Relaxed surfaces of LaPb5In (Cm)

Miller indices refer to the conventional cell with roughly a = 11.0 Å, b = 4.9 Å, c = 7.8 Å, beta = 98.1°. A slab's termination, or an adsorbate's site, needn't be the most stable one. Unless it was free, the lattice is the bulk crystal's, which may come from another functional.

A (31-1) slab (3 In, 3 La and 15 Pb atoms), relaxed in r2SCAN with the first 7 atoms held:
21
Lattice="9.0785 0 0 4.3313 7.9857 0 0 0 21.84" pbc="T T F"
In 7.223 4.05 10.741
Pb 10.442 4.987 10.79
Pb 4.581 6.16 10.789
Pb 10.022 1.81 10.911
La 7.894 7.404 10.891
Pb 6.891 0.643 11.015
Pb 4.288 2.814 11.099
In 1.941 3.422 7.815
Pb 1.419 0.235 8.022
Pb 5.008 4.542 8.012
Pb 8.315 5.422 7.981
Pb 4.526 1.345 8.118
Pb 7.963 2.228 8.125
La 11.423 6.897 8.153
Pb 6.815 5.367 13.56
La 4.426 7.92 13.633
Pb 10.132 6.485 13.702
Pb 6.434 2.176 13.828
In 3.597 4.586 13.764
Pb 3.202 1.425 13.928
Pb 9.671 3.315 14.047

A (31-1) slab (3 In, 3 La and 15 Pb atoms), relaxed in r2SCAN with the first 11 atoms held:
21
Lattice="9.0785 0 0 4.3313 7.9857 0 0 0 21.84" pbc="T T F"
Pb 9.671 3.315 6.543
Pb 3.202 1.425 6.662
Pb 6.434 2.176 6.762
In 3.597 4.586 6.826
Pb 10.132 6.485 6.888
Pb 6.815 5.367 7.03
La 4.426 7.92 6.957
Pb 4.288 2.814 9.491
Pb 6.891 0.643 9.575
Pb 10.022 1.81 9.679
La 7.894 7.404 9.699
Pb 10.45 5.018 9.763
Pb 4.584 6.192 9.849
In 7.257 4.033 9.855
La 11.396 6.891 12.44
Pb 4.504 1.339 12.472
Pb 7.945 2.223 12.47
Pb 1.396 0.219 12.58
Pb 4.994 4.535 12.597
Pb 8.289 5.423 12.612
In 1.921 3.413 12.74

A (31-1) slab with H added as an adsorbate (1 H, 3 In, 3 La and 15 Pb atoms), relaxed in r2SCAN with the first 11 atoms held:
22
Lattice="9.0785 0 0 4.3313 7.9857 0 0 0 21.84" pbc="T T F"
Pb 9.671 3.315 6.543
Pb 3.202 1.425 6.662
Pb 6.434 2.176 6.762
In 3.597 4.586 6.826
Pb 10.132 6.485 6.888
Pb 6.815 5.367 7.03
La 4.426 7.92 6.957
Pb 4.288 2.814 9.491
Pb 6.891 0.643 9.575
Pb 10.022 1.81 9.679
La 7.894 7.404 9.699
In 7.353 3.976 9.781
Pb 10.491 5.055 9.832
Pb 4.608 6.167 9.766
Pb 4.39 1.377 12.541
Pb 8.105 2.399 12.461
Pb 5.618 4.832 12.459
La 11.568 7.009 12.523
Pb 1.471 0.113 12.626
In 2.064 3.462 12.594
Pb 8.539 5.801 12.752
H 2.832 4.999 13.549

A (31-1) slab with H added as an adsorbate (1 H, 3 In, 3 La and 15 Pb atoms), relaxed in r2SCAN with the first 11 atoms held:
22
Lattice="9.0785 0 0 4.3313 7.9857 0 0 0 21.84" pbc="T T F"
Pb 9.671 3.315 6.543
Pb 3.202 1.425 6.662
Pb 6.434 2.176 6.762
In 3.597 4.586 6.826
Pb 10.132 6.485 6.888
Pb 6.815 5.367 7.03
La 4.426 7.92 6.957
Pb 4.288 2.814 9.491
Pb 6.891 0.643 9.575
Pb 10.022 1.81 9.679
La 7.894 7.404 9.699
Pb 10.501 5.03 9.658
In 7.301 3.971 9.816
Pb 4.601 6.214 9.763
Pb 7.928 2.153 12.423
Pb 5.286 4.572 12.406
In 1.917 3.246 12.471
La 11.36 6.818 12.463
Pb 4.466 1.113 12.607
Pb 8.344 5.479 12.644
Pb 5.685 7.943 12.601
H 9.567 7.444 13.777

A (31-1) slab (3 In, 3 La and 15 Pb atoms), relaxed in r2SCAN with the first 12 atoms held:
21
Lattice="9.0785 0 0 4.3313 7.9857 0 0 0 21.84" pbc="T T F"
In 1.941 3.422 6.565
Pb 8.315 5.422 6.731
Pb 1.419 0.235 6.772
Pb 5.008 4.542 6.762
Pb 4.526 1.345 6.868
Pb 7.963 2.228 6.875
La 11.423 6.897 6.903
In 7.223 4.05 9.491
Pb 10.442 4.987 9.54
Pb 4.581 6.16 9.539
La 7.894 7.404 9.641
Pb 10.022 1.81 9.661
Pb 6.886 0.728 9.735
Pb 4.246 2.823 9.737
Pb 6.76 5.373 12.282
Pb 10.113 6.448 12.435
La 4.385 7.917 12.367
Pb 6.377 2.18 12.545
In 3.571 4.562 12.468
Pb 3.155 1.446 12.634
Pb 9.622 3.299 12.793

A (31-1) slab with CO added as an adsorbate (1 C, 3 In, 3 La, 1 O and 15 Pb atoms), relaxed in r2SCAN with the first 12 atoms held:
23
Lattice="9.0785 0 0 4.3313 7.9857 0 0 0 21.84" pbc="T T F"
In 1.941 3.422 6.565
Pb 8.315 5.422 6.731
Pb 1.419 0.235 6.772
Pb 5.008 4.542 6.762
Pb 4.526 1.345 6.868
Pb 7.963 2.228 6.875
La 11.423 6.897 6.903
In 7.223 4.05 9.491
Pb 10.442 4.987 9.54
Pb 4.581 6.16 9.539
La 7.894 7.404 9.641
Pb 10.022 1.81 9.661
Pb 4.259 2.808 9.73
Pb 6.897 0.731 9.75
Pb 6.796 5.364 12.292
In 3.574 4.542 12.428
Pb 10.112 6.421 12.443
La 4.38 7.857 12.427
Pb 3.198 1.432 12.65
Pb 6.39 2.185 12.566
Pb 9.661 3.273 12.822
C 4.036 6.681 14.769
O 3.914 6.208 15.799
